Relaxed point defects in Ga2MgSnN4 (Pmn21)

Each is one defect in a periodic cell, named by the atoms that it adds and removes. Nearby atoms may have rearranged, and its site needn't be the most stable one. Unless it was free, the lattice is the bulk crystal's, which may come from another functional.

Sn in place of one N atom (Ga16Mg8N31Sn9, charge +5), loosely relaxed in r2SCAN:
64
Lattice="6.5926 5.728 -5.3276 6.5926 -5.728 -5.3276 -6.5926 5.728 -5.3276" pbc="T T T"
N 6.592 4.746 -13.908
Ga 4.927 3.836 -13.347
Ga 8.257 3.836 -13.347
N 1.67 3.791 -11.399
N 1.654 9.502 -11.387
N 3.228 1.016 -11.317
N 9.955 1.016 -11.317
N 5.04 3.849 -11.318
N 8.145 3.85 -11.32
N 3.248 6.77 -11.274
N 6.592 1.133 -11.235
Sn 6.592 5.365 -10.997
Ga 4.796 1.841 -10.77
Ga 8.388 1.843 -10.77
Ga 1.657 2.008 -10.715
Sn 3.268 4.801 -10.658
Ga 1.601 7.709 -10.641
Mg 6.591 3.06 -9.783
N 5.025 2.07 -8.786
N 8.159 2.07 -8.786
N -1.689 2.054 -8.74
N 1.688 2.054 -8.74
N 6.592 4.807 -8.725
N -1.644 7.77 -8.695
N 1.644 7.77 -8.695
N 3.295 -0.97 -8.579
N 6.592 -0.99 -8.601
N 9.89 -0.97 -8.579
N 0 4.767 -8.566
N 3.261 4.751 -8.597
Sn 0 1.035 -8.38
Mg 3.29 6.743 -8.06
Ga 4.947 -1.878 -8.009
Ga 8.238 -1.877 -8.008
Mg 3.331 1.052 -8.036
Mg 9.853 1.052 -8.036
Ga -1.628 3.856 -8
Ga 1.627 3.855 -8
Ga 4.822 3.854 -7.957
Ga 8.361 3.854 -7.957
Sn 0 6.75 -8.014
Sn 6.592 0.935 -7.942
N 4.922 -1.937 -6.072
N 4.937 3.775 -6.059
N -1.661 3.788 -6.047
N 1.66 3.788 -6.047
N 6.592 -4.676 -5.892
N 3.344 1.042 -5.947
N 6.592 1.041 -5.894
Ga 4.935 -3.72 -5.388
Mg 6.592 4.733 -5.388
Mg 0 4.779 -5.353
Mg 6.592 -0.975 -5.334
Sn 3.325 -0.927 -5.331
Ga 4.991 1.982 -5.313
Ga -1.933 2.105 -5.254
Ga 1.933 2.105 -5.254
Sn -3.325 4.796 -5.323
Sn 3.324 4.797 -5.323
N -1.637 2.016 -3.388
N 1.637 2.017 -3.387
N 3.33 -0.977 -3.27
Mg 3.302 1.014 -2.733
Sn 0 1.04 -2.648

Sn in place of one N atom (Ga16Mg8N31Sn9, charge -1), loosely relaxed in r2SCAN:
64
Lattice="6.5926 5.728 -5.3276 6.5926 -5.728 -5.3276 -6.5926 5.728 -5.3276" pbc="T T T"
N 6.593 4.746 -13.865
Ga 4.925 3.867 -13.289
Ga 8.26 3.867 -13.288
N 1.73 3.623 -11.496
N 3.313 0.985 -11.273
N 9.873 0.985 -11.274
N 4.914 3.782 -11.344
N 8.272 3.782 -11.343
N 1.627 9.47 -11.349
N 3.246 6.686 -11.197
N 6.593 1.086 -11.083
Mg 6.593 4.732 -10.674
Ga 1.665 1.892 -10.647
Ga 4.894 1.976 -10.646
Ga 8.292 1.976 -10.647
Sn 3.22 4.707 -10.601
Ga 1.603 7.651 -10.639
Mg 0 10.443 -10.611
Sn 0 4.661 -8.981
N -1.744 1.822 -8.691
N 1.744 1.822 -8.69
N 4.902 1.998 -8.711
N 8.284 1.999 -8.711
N -1.67 7.837 -8.69
N 1.671 7.837 -8.689
N 3.314 -1.014 -8.593
N 9.871 -1.014 -8.593
N 6.593 4.698 -8.591
N 6.593 -1.054 -8.491
N 3.418 4.665 -8.534
Sn 6.593 1.03 -8.169
Ga 4.859 -2.043 -8.096
Ga 8.327 -2.043 -8.095
Sn 0 0.999 -7.995
Ga 5.008 3.781 -7.961
Ga 8.178 3.781 -7.961
Mg -3.24 6.683 -8.024
Mg 3.241 6.683 -8.024
Mg 3.367 0.915 -7.946
Mg 9.819 0.915 -7.947
Ga -1.888 3.626 -7.876
Ga 1.889 3.626 -7.877
Sn 0 6.917 -7.87
N 4.863 -2.105 -6.168
Mg 6.593 -1.004 -6.191
N 6.593 1.098 -6.097
N 4.966 3.742 -6.022
N 6.593 -4.74 -5.88
N 0 1.013 -5.92
N 3.347 0.958 -5.869
N -1.719 3.666 -5.932
N 1.719 3.666 -5.933
Mg 0 4.697 -5.413
Ga 4.929 -3.836 -5.319
Sn 3.375 -1.021 -5.272
Ga -1.674 1.843 -5.301
Ga 1.675 1.843 -5.301
Ga 4.99 1.923 -5.312
Sn -3.336 4.756 -5.322
Sn 3.335 4.756 -5.322
N -1.646 1.874 -3.376
N 1.646 1.874 -3.376
N 3.174 -1.063 -3.206
Sn 0 0.922 -2.628

Sn in place of one N atom (Ga16Mg8N31Sn9, charge +2, atomic moments summing to 0.7 μB), loosely relaxed in r2SCAN:
64
Lattice="6.5926 5.728 -5.3276 6.5926 -5.728 -5.3276 -6.5926 5.728 -5.3276" pbc="T T T"
N 6.593 4.695 -14.138
Ga 4.994 3.874 -13.381
Ga 8.191 3.873 -13.381
N 1.681 3.827 -11.382
N 5.062 3.881 -11.354
N 8.126 3.875 -11.355
N 3.26 1.027 -11.3
N 9.925 1.025 -11.301
N 3.184 6.79 -11.283
N 1.695 9.505 -11.346
N 6.592 1.106 -11.24
Ga 4.835 1.893 -10.767
Ga 8.351 1.893 -10.769
Ga 1.635 2.017 -10.727
Sn 3.312 4.823 -10.671
Ga 1.597 7.724 -10.622
Mg 6.594 3.381 -9.894
N -1.675 2.063 -8.802
N 1.672 2.061 -8.8
N 5.03 2.122 -8.807
N 8.154 2.123 -8.807
N -1.642 7.764 -8.677
N 1.641 7.764 -8.678
N 3.282 -0.938 -8.568
N 6.593 -0.945 -8.597
N 9.903 -0.938 -8.567
N 0 4.772 -8.578
N 3.274 4.768 -8.596
N 6.592 4.741 -8.388
Sn -0.002 0.99 -8.261
Mg 3.313 1.096 -8.053
Mg 9.871 1.096 -8.053
Ga 4.932 -1.836 -7.984
Ga 8.253 -1.836 -7.983
Sn 6.592 1.008 -7.987
Ga -1.634 3.831 -8.025
Ga 1.633 3.83 -8.024
Sn 0 6.742 -8.007
Mg 3.286 6.759 -8.035
Ga 4.845 3.879 -7.914
Ga 8.339 3.879 -7.914
N 4.911 -1.9 -6.055
N -1.654 3.759 -6.055
N 1.653 3.757 -6.054
N 6.592 -4.613 -5.98
N 3.407 1.062 -5.955
N 4.897 3.776 -6.019
N 6.592 1.077 -5.922
Sn -0.002 0.106 -5.747
Mg 6.592 4.793 -5.524
Ga 4.956 -3.711 -5.401
Mg 0 4.754 -5.359
Sn 3.28 -0.906 -5.344
Mg 6.592 -0.944 -5.348
Ga -1.892 2.028 -5.252
Ga 4.995 1.996 -5.294
Sn -3.292 4.796 -5.307
Sn 3.291 4.795 -5.306
Ga 1.89 2.026 -5.25
N 3.317 -0.959 -3.269
N -1.681 2.083 -3.34
N 1.681 2.084 -3.339
Mg 3.306 1.031 -2.706
Sn 0 1.061 -2.727

Sn in place of one N atom (Ga16Mg8N31Sn9, charge +4, atomic moments summing to 0.7 μB), loosely relaxed in r2SCAN:
64
Lattice="6.5926 5.728 -5.3276 6.5926 -5.728 -5.3276 -6.5926 5.728 -5.3276" pbc="T T T"
N 6.593 4.741 -13.984
Ga 4.962 3.851 -13.366
Ga 8.224 3.85 -13.368
N 1.671 3.787 -11.397
N 1.66 9.498 -11.37
N 3.227 1.016 -11.314
N 9.955 1.012 -11.317
N 5.048 3.865 -11.327
N 8.142 3.859 -11.33
N 3.248 6.766 -11.282
N 6.592 1.132 -11.236
Sn 6.602 5.411 -10.944
Ga 4.797 1.852 -10.774
Ga 8.387 1.851 -10.775
Ga 1.625 1.993 -10.705
Sn 3.273 4.793 -10.662
Ga 1.603 7.709 -10.636
Mg 6.592 3.099 -9.807
N -1.682 2.056 -8.773
N 1.674 2.052 -8.767
N 5.027 2.072 -8.796
N 8.155 2.072 -8.796
N -1.645 7.763 -8.688
N 1.645 7.762 -8.69
N 3.293 -0.97 -8.577
N 6.593 -0.99 -8.608
N 9.893 -0.97 -8.576
N 6.591 4.749 -8.598
N 0 4.767 -8.57
N 3.272 4.75 -8.598
Sn -0.007 1.041 -8.198
Mg 3.316 1.061 -8.053
Mg 9.866 1.062 -8.054
Mg 3.291 6.741 -8.056
Ga 4.942 -1.876 -8.005
Ga 8.244 -1.875 -8.002
Sn 6.591 0.939 -7.956
Ga -1.635 3.84 -8.02
Ga 1.632 3.838 -8.017
Sn 0 6.744 -8.013
Ga 4.837 3.852 -7.94
Ga 8.346 3.853 -7.941
N 4.923 -1.942 -6.073
N -1.66 3.784 -6.058
N 1.658 3.778 -6.055
N 3.344 1.037 -5.954
N 4.931 3.769 -6.042
N 6.591 -4.664 -5.949
N 6.592 1.042 -5.903
Ga 4.964 -3.737 -5.381
Mg 0 4.774 -5.364
Mg 6.592 4.771 -5.405
Mg 6.592 -0.977 -5.336
Sn 3.321 -0.936 -5.335
Ga 4.988 1.98 -5.307
Ga -1.921 2.096 -5.257
Ga 1.917 2.09 -5.252
Sn -3.321 4.794 -5.319
Sn 3.319 4.791 -5.318
N -1.646 2.025 -3.388
N 1.648 2.028 -3.381
N 3.319 -0.976 -3.271
Sn 0.001 1.034 -2.676
Mg 3.302 1.014 -2.726

Sn in place of one Ga atom (Ga39Mg20N80Sn21, charge +1), relaxed in r2SCAN:
160
Lattice="-13.1851 0 0 -6.5926 -5.728 10.6552 -6.5926 11.4559 5.3276" pbc="T T T"
N -14.819 1.982 1.951
N -11.548 1.97 2.039
N -8.24 1.981 1.952
N -4.955 1.984 1.951
N -13.186 -1.01 2.068
N -9.89 -1.022 2.071
N -6.593 -1.007 2.074
N -3.298 -1.022 2.078
Mg -3.303 0.997 2.643
Sn -13.222 0.946 2.709
Mg -9.863 0.975 2.689
Sn -6.59 0.973 2.663
Ga -14.831 3.796 2.669
Ga -11.539 3.824 2.7
Ga -8.236 3.794 2.671
Ga -4.943 3.795 2.663
N -14.838 -1.977 4.612
N -11.53 -1.977 4.616
N -8.251 -1.976 4.616
N -4.937 -1.977 4.625
N -14.838 3.747 4.617
N -11.53 3.746 4.634
N -8.251 3.747 4.618
N -4.937 3.749 4.613
N -18.121 9.473 4.611
N -14.82 9.456 4.611
N -11.529 9.467 4.617
N -8.26 9.461 4.611
N -16.48 1.018 4.734
N -6.594 1.031 4.739
N -16.478 6.738 4.736
N -13.179 6.743 4.742
N -9.892 6.732 4.741
N -6.593 6.751 4.737
N -13.19 1.022 4.768
N -9.888 1.009 4.757
Sn -16.476 -0.962 5.314
Mg -13.185 -1.001 5.325
Sn -9.891 -0.974 5.335
Mg -6.597 -0.984 5.301
Ga -14.84 1.946 5.342
Ga -11.535 1.936 5.344
Ga -8.238 1.942 5.335
Ga -4.945 1.943 5.326
Mg -13.187 4.734 5.322
Mg -6.592 4.734 5.307
Sn -16.482 4.757 5.323
Sn -9.886 4.758 5.338
Ga -14.823 7.646 5.331
Ga -18.131 7.654 5.324
Ga -11.536 7.659 5.333
Ga -8.245 7.652 5.326
Sn -16.458 10.427 5.327
Mg -6.61 10.417 5.307
Mg -13.176 10.459 5.308
Sn -9.892 10.477 5.325
N -14.818 -3.738 7.275
N -11.547 -3.74 7.276
N -8.251 -3.737 7.272
N -4.955 -3.742 7.309
N -18.139 1.989 7.277
N -14.827 1.99 7.287
N -11.547 1.984 7.288
N -8.237 1.989 7.283
N -18.139 7.716 7.276
N -14.824 7.713 7.284
N -11.546 7.712 7.287
N -8.235 7.709 7.279
N -16.478 -1.016 7.397
N -13.187 -1.008 7.412
N -9.89 -1.024 7.413
N -6.604 -0.999 7.395
N -16.486 4.707 7.402
N -13.188 4.722 7.411
N -9.893 4.707 7.415
N -6.596 4.721 7.399
Ga -18.136 -1.901 7.944
Ga -14.833 -1.932 7.988
Ga -11.539 -1.935 7.995
Ga -8.244 -1.931 7.994
Mg -16.483 1.006 7.964
Sn -13.189 0.975 7.992
Mg -9.89 0.997 7.972
Sn -6.595 0.985 7.984
Ga -18.133 3.799 7.99
Ga -14.84 3.8 7.994
Ga -11.542 3.793 7.995
Ga -8.243 3.798 7.994
Sn -19.777 6.701 7.984
Mg -16.483 6.723 7.967
Sn -13.185 6.702 7.997
Mg -9.89 6.725 7.98
Ga -18.13 9.519 7.995
Ga -14.829 9.521 7.995
Ga -11.539 9.521 7.995
Ga -8.247 9.514 7.989
N -14.849 -1.981 9.945
N -11.527 -1.985 9.947
N -8.241 -1.985 9.949
N -18.121 -1.885 9.918
N -11.529 3.742 9.945
N -18.124 3.755 9.942
N -14.844 3.756 9.943
N -8.247 3.75 9.945
N -16.403 -4.767 10.025
N -6.668 -4.75 10.022
N -13.174 -4.707 10.062
N -9.901 -4.726 10.06
N -19.778 1.045 10.062
N -16.48 1.038 10.057
N -13.189 1.027 10.071
N -9.887 1.01 10.065
N -16.485 6.743 10.059
N -9.891 6.742 10.079
N -19.778 6.758 10.064
N -13.184 6.759 10.084
Sn -18.127 -3.799 10.638
Mg -13.178 -0.989 10.631
Mg -19.804 -0.942 10.639
Mg -19.778 4.741 10.632
Mg -13.184 4.73 10.621
Sn -16.484 4.764 10.65
Sn -9.89 4.753 10.644
Ga -21.421 7.67 10.649
Ga -14.844 7.671 10.644
Ga -14.782 -3.781 10.663
Ga -11.536 -3.792 10.656
Ga -8.291 -3.787 10.658
Sn -9.89 -0.968 10.652
Sn -16.447 -0.917 10.66
Ga -21.429 1.944 10.655
Ga -11.537 1.934 10.656
Ga -18.134 1.954 10.657
Ga -14.826 1.954 10.656
Ga -18.131 7.667 10.651
Ga -11.533 7.672 10.66
N -21.416 1.977 12.607
N -18.135 1.983 12.608
N -14.829 1.977 12.606
N -11.543 1.976 12.608
N -19.771 -1.013 12.725
N -16.484 -1.028 12.732
N -13.187 -1.013 12.724
N -9.884 -1.028 12.73
N -23.071 4.691 12.726
N -19.775 4.718 12.726
N -16.481 4.705 12.73
N -13.187 4.701 12.717
Mg -23.052 6.702 13.243
Sn -13.215 6.681 13.247
Mg -23.072 0.99 13.298
Sn -19.774 0.975 13.319
Mg -16.482 0.998 13.309
Sn -13.186 0.969 13.312
Ga -21.417 3.787 13.311
Ga -18.126 3.793 13.32
Ga -14.841 3.783 13.315
Ga -11.531 3.784 13.311
Sn -19.774 6.699 13.308
Mg -16.493 6.72 13.294

Mg in place of one Ga atom (Ga39Mg21N80Sn20, charge -1), relaxed in r2SCAN:
160
Lattice="-13.1851 0 0 -6.5926 -5.728 10.6552 -6.5926 11.4559 5.3276" pbc="T T T"
N -14.833 1.982 1.955
N -11.536 1.975 2.032
N -8.226 1.982 1.955
N -4.948 1.984 1.957
N -13.186 -1.014 2.077
N -9.885 -1.034 2.076
N -6.591 -1.012 2.071
N -3.296 -1.028 2.073
Mg -9.891 0.993 2.644
Mg -3.292 0.992 2.642
Sn -13.175 0.979 2.658
Sn -6.591 0.973 2.657
Ga -14.828 3.787 2.662
Ga -11.533 3.77 2.673
Ga -8.242 3.791 2.66
Ga -4.941 3.792 2.666
N -14.84 -1.986 4.611
N -11.527 -1.984 4.617
N -8.247 -1.985 4.611
N -4.935 -1.985 4.613
N -14.841 3.742 4.621
N -8.246 3.743 4.619
N -4.938 3.741 4.62
N -11.529 3.752 4.638
N -14.827 9.45 4.617
N -18.113 9.472 4.618
N -11.526 9.469 4.617
N -8.253 9.457 4.617
N -16.484 1.009 4.735
N -9.881 1.005 4.749
N -6.591 1.023 4.739
N -16.479 6.731 4.738
N -13.178 6.744 4.741
N -9.887 6.731 4.735
N -6.588 6.75 4.742
N -13.195 1.016 4.754
Sn -16.478 -0.973 5.319
Mg -13.186 -0.996 5.306
Sn -9.886 -0.974 5.325
Mg -6.593 -0.995 5.3
Ga -14.833 1.929 5.329
Ga -11.54 1.93 5.318
Ga -8.238 1.933 5.33
Ga -4.945 1.93 5.329
Mg -13.185 4.731 5.31
Mg -6.592 4.733 5.307
Sn -16.482 4.751 5.324
Sn -9.888 4.753 5.327
Ga -18.124 7.668 5.327
Ga -14.827 7.654 5.326
Ga -11.533 7.66 5.325
Ga -8.242 7.656 5.327
Sn -16.462 10.491 5.317
Mg -13.183 10.461 5.303
Sn -9.885 10.488 5.318
Mg -6.598 10.462 5.305
N -14.821 -3.742 7.273
N -11.546 -3.744 7.28
N -8.239 -3.742 7.27
N -4.958 -3.745 7.292
N -18.138 1.98 7.283
N -14.83 1.985 7.285
N -11.546 1.982 7.28
N -8.232 1.986 7.285
N -18.136 7.708 7.28
N -14.823 7.703 7.28
N -11.542 7.708 7.278
N -8.234 7.706 7.281
N -16.473 -1.021 7.389
N -13.185 -1.01 7.401
N -9.892 -1.023 7.405
N -6.604 -1.005 7.382
N -16.485 4.702 7.405
N -13.189 4.718 7.404
N -9.89 4.705 7.409
N -6.594 4.718 7.4
Ga -18.13 -1.92 8.005
Ga -14.836 -1.935 7.997
Ga -11.538 -1.934 7.993
Ga -8.241 -1.936 7.991
Mg -16.481 0.989 7.978
Sn -13.186 0.972 7.984
Mg -9.889 0.994 7.969
Sn -6.595 0.966 7.992
Ga -18.134 3.79 7.994
Ga -14.837 3.793 7.996
Ga -11.54 3.791 7.99
Ga -8.243 3.795 7.994
Sn -19.776 6.7 7.986
Mg -16.481 6.721 7.97
Sn -13.181 6.7 7.989
Mg -9.889 6.722 7.974
Ga -18.129 9.525 7.988
Ga -14.835 9.518 7.986
Ga -11.536 9.52 7.989
Ga -8.236 9.523 7.988
N -14.836 -1.984 9.947
N -11.531 -1.976 9.947
N -8.252 -1.981 9.944
N -18.13 -1.894 9.915
N -18.122 3.748 9.946
N -11.53 3.746 9.943
N -14.838 3.754 9.947
N -8.248 3.754 9.945
N -16.395 -4.761 10.031
N -6.681 -4.755 10.053
N -13.164 -4.704 10.071
N -9.911 -4.717 10.064
N -19.784 1.038 10.071
N -16.467 1.023 10.07
N -13.183 1.028 10.067
N -9.888 1.014 10.065
N -16.483 6.737 10.062
N -9.892 6.741 10.066
N -19.776 6.752 10.064
N -13.183 6.754 10.065
Mg -18.128 -3.798 10.641
Ga -14.833 -3.811 10.646
Ga -8.244 -3.809 10.648
Mg -19.772 -0.991 10.637
Sn -16.493 -0.974 10.647
Mg -13.19 -0.993 10.637
Mg -19.776 4.737 10.639
Mg -13.182 4.74 10.637
Ga -11.536 -3.788 10.657
Sn -9.887 -0.97 10.652
Ga -21.426 1.944 10.656
Ga -18.123 1.932 10.653
Ga -14.831 1.941 10.656
Ga -11.536 1.936 10.655
Sn -16.481 4.759 10.654
Sn -9.89 4.76 10.651
Ga -21.425 7.664 10.654
Ga -18.13 7.665 10.656
Ga -14.832 7.664 10.655
Ga -11.541 7.667 10.672
N -21.416 1.981 12.608
N -18.136 1.982 12.608
N -14.822 1.981 12.61
N -11.541 1.98 12.608
N -19.778 -1.01 12.737
N -16.479 -1.025 12.736
N -13.181 -1.01 12.731
N -9.888 -1.023 12.734
N -23.07 4.695 12.725
N -19.775 4.72 12.73
N -16.478 4.703 12.734
N -13.181 4.713 12.719
Mg -23.07 0.993 13.3
Sn -19.775 0.967 13.314
Mg -16.479 0.987 13.294
Sn -13.182 0.97 13.316
Ga -21.421 3.79 13.324
Ga -18.127 3.792 13.321
Ga -14.823 3.793 13.321
Ga -11.536 3.795 13.322
Mg -23.068 6.719 13.307
Sn -19.779 6.702 13.323
Mg -16.48 6.725 13.301
Sn -13.199 6.697 13.338

Ga in place of one Sn atom (Ga41Mg20N80Sn19, charge -1), relaxed in r2SCAN:
160
Lattice="-13.1851 0 0 -6.5926 -5.728 10.6552 -6.5926 11.4559 5.3276" pbc="T T T"
N -14.751 1.938 1.985
N -11.619 1.937 1.984
N -8.243 1.974 1.956
N -4.941 1.973 1.956
N -9.887 -1.026 2.076
N -6.594 -1.011 2.071
N -3.299 -1.028 2.077
N -13.185 -0.914 2.116
Mg -9.939 0.996 2.639
Mg -3.245 0.995 2.639
Ga -13.185 0.985 2.669
Sn -6.592 0.971 2.657
Ga -14.809 3.739 2.657
Ga -11.56 3.739 2.655
Ga -8.246 3.787 2.66
Ga -4.935 3.786 2.661
N -14.844 -1.982 4.618
N -11.526 -1.983 4.618
N -8.247 -1.983 4.613
N -4.939 -1.984 4.613
N -8.245 3.748 4.615
N -4.94 3.747 4.615
N -14.842 3.751 4.616
N -11.528 3.751 4.615
N -18.132 9.485 4.619
N -14.844 9.478 4.614
N -11.525 9.477 4.614
N -8.236 9.486 4.619
N -16.485 1.01 4.737
N -13.185 1.037 4.657
N -9.886 1.011 4.737
N -6.593 1.025 4.739
N -16.486 6.742 4.734
N -9.883 6.742 4.734
N -13.185 6.756 4.737
N -6.592 6.756 4.738
Mg -13.185 -0.95 5.248
Sn -16.48 -0.969 5.317
Sn -9.89 -0.969 5.318
Mg -6.592 -0.995 5.306
Ga -14.799 1.92 5.287
Ga -11.571 1.92 5.286
Ga -8.246 1.935 5.321
Ga -4.939 1.934 5.322
Mg -13.185 4.731 5.298
Mg -6.593 4.738 5.306
Sn -16.479 4.755 5.316
Sn -9.892 4.755 5.315
Ga -18.132 7.676 5.33
Ga -14.836 7.667 5.321
Ga -11.534 7.667 5.322
Ga -8.237 7.676 5.33
Sn -16.485 10.492 5.328
Mg -13.184 10.462 5.306
Sn -9.883 10.491 5.329
Mg -6.592 10.497 5.364
N -14.828 -3.748 7.281
N -11.542 -3.748 7.281
N -8.232 -3.746 7.27
N -4.953 -3.747 7.27
N -18.14 1.986 7.279
N -14.826 1.982 7.262
N -11.547 1.981 7.262
N -8.233 1.987 7.279
N -18.143 7.734 7.282
N -14.827 7.711 7.275
N -11.545 7.71 7.275
N -8.229 7.735 7.282
N -16.484 -1.027 7.401
N -13.186 -1.009 7.377
N -9.888 -1.027 7.402
N -6.593 -1.011 7.401
N -16.486 4.709 7.401
N -13.189 4.717 7.397
N -9.892 4.709 7.4
N -6.596 4.727 7.401
Ga -18.128 -1.941 7.994
Ga -14.831 -1.932 7.984
Ga -11.54 -1.932 7.983
Ga -8.242 -1.941 7.995
Mg -16.479 0.993 7.959
Sn -13.186 0.972 7.97
Mg -9.893 0.994 7.959
Sn -6.594 0.972 7.983
Ga -18.134 3.798 7.988
Ga -14.839 3.786 7.982
Ga -11.539 3.786 7.981
Ga -8.244 3.798 7.988
Sn -19.778 6.715 7.984
Mg -16.49 6.734 7.964
Sn -13.186 6.7 7.977
Mg -9.881 6.734 7.964
Ga -14.839 9.524 7.988
Ga -11.533 9.523 7.988
Ga -18.167 9.571 7.986
Ga -8.201 9.57 7.986
N -18.124 -1.994 9.945
N -14.839 -1.983 9.94
N -11.53 -1.984 9.94
N -8.246 -1.993 9.946
N -18.122 3.746 9.943
N -14.844 3.741 9.938
N -11.528 3.74 9.937
N -8.249 3.746 9.943
N -6.593 -4.704 10.045
N -16.491 -4.713 10.069
N -13.185 -4.703 10.067
N -9.879 -4.714 10.069
N -19.778 1.023 10.064
N -16.482 1.004 10.059
N -13.185 1.022 10.057
N -9.888 1.004 10.059
N -16.482 6.737 10.058
N -13.185 6.749 10.056
N -9.887 6.737 10.058
N -19.778 6.755 10.066
Mg -19.777 -1.001 10.636
Mg -13.184 -0.995 10.63
Ga -14.833 1.929 10.649
Ga -11.536 1.929 10.649
Mg -19.778 4.738 10.631
Mg -13.185 4.731 10.624
Sn -16.479 4.758 10.649
Sn -9.892 4.758 10.649
Ga -14.833 7.664 10.649
Ga -11.537 7.663 10.649
Ga -18.157 -3.803 10.71
Ga -14.84 -3.795 10.656
Ga -11.529 -3.796 10.656
Ga -8.212 -3.803 10.71
Sn -16.487 -0.981 10.651
Sn -9.883 -0.981 10.651
Ga -21.427 1.934 10.652
Ga -18.128 1.933 10.651
Ga -21.425 7.672 10.653
Ga -18.129 7.671 10.653
N -21.417 1.983 12.605
N -18.137 1.982 12.605
N -14.826 1.98 12.606
N -11.543 1.98 12.606
N -19.777 -1.009 12.724
N -16.492 -1.039 12.731
N -13.184 -1.014 12.725
N -9.877 -1.038 12.731
N -23.074 4.703 12.729
N -19.775 4.719 12.725
N -16.478 4.704 12.729
N -13.184 4.715 12.712
Mg -23.07 0.983 13.294
Sn -19.777 0.963 13.311
Mg -16.484 0.983 13.294
Sn -13.184 0.968 13.313
Ga -21.424 3.793 13.318
Ga -18.125 3.792 13.318
Ga -14.825 3.795 13.322
Ga -11.54 3.795 13.322
Mg -23.08 6.725 13.305
Sn -19.777 6.701 13.315
Mg -16.474 6.725 13.305
Sn -13.185 6.698 13.312
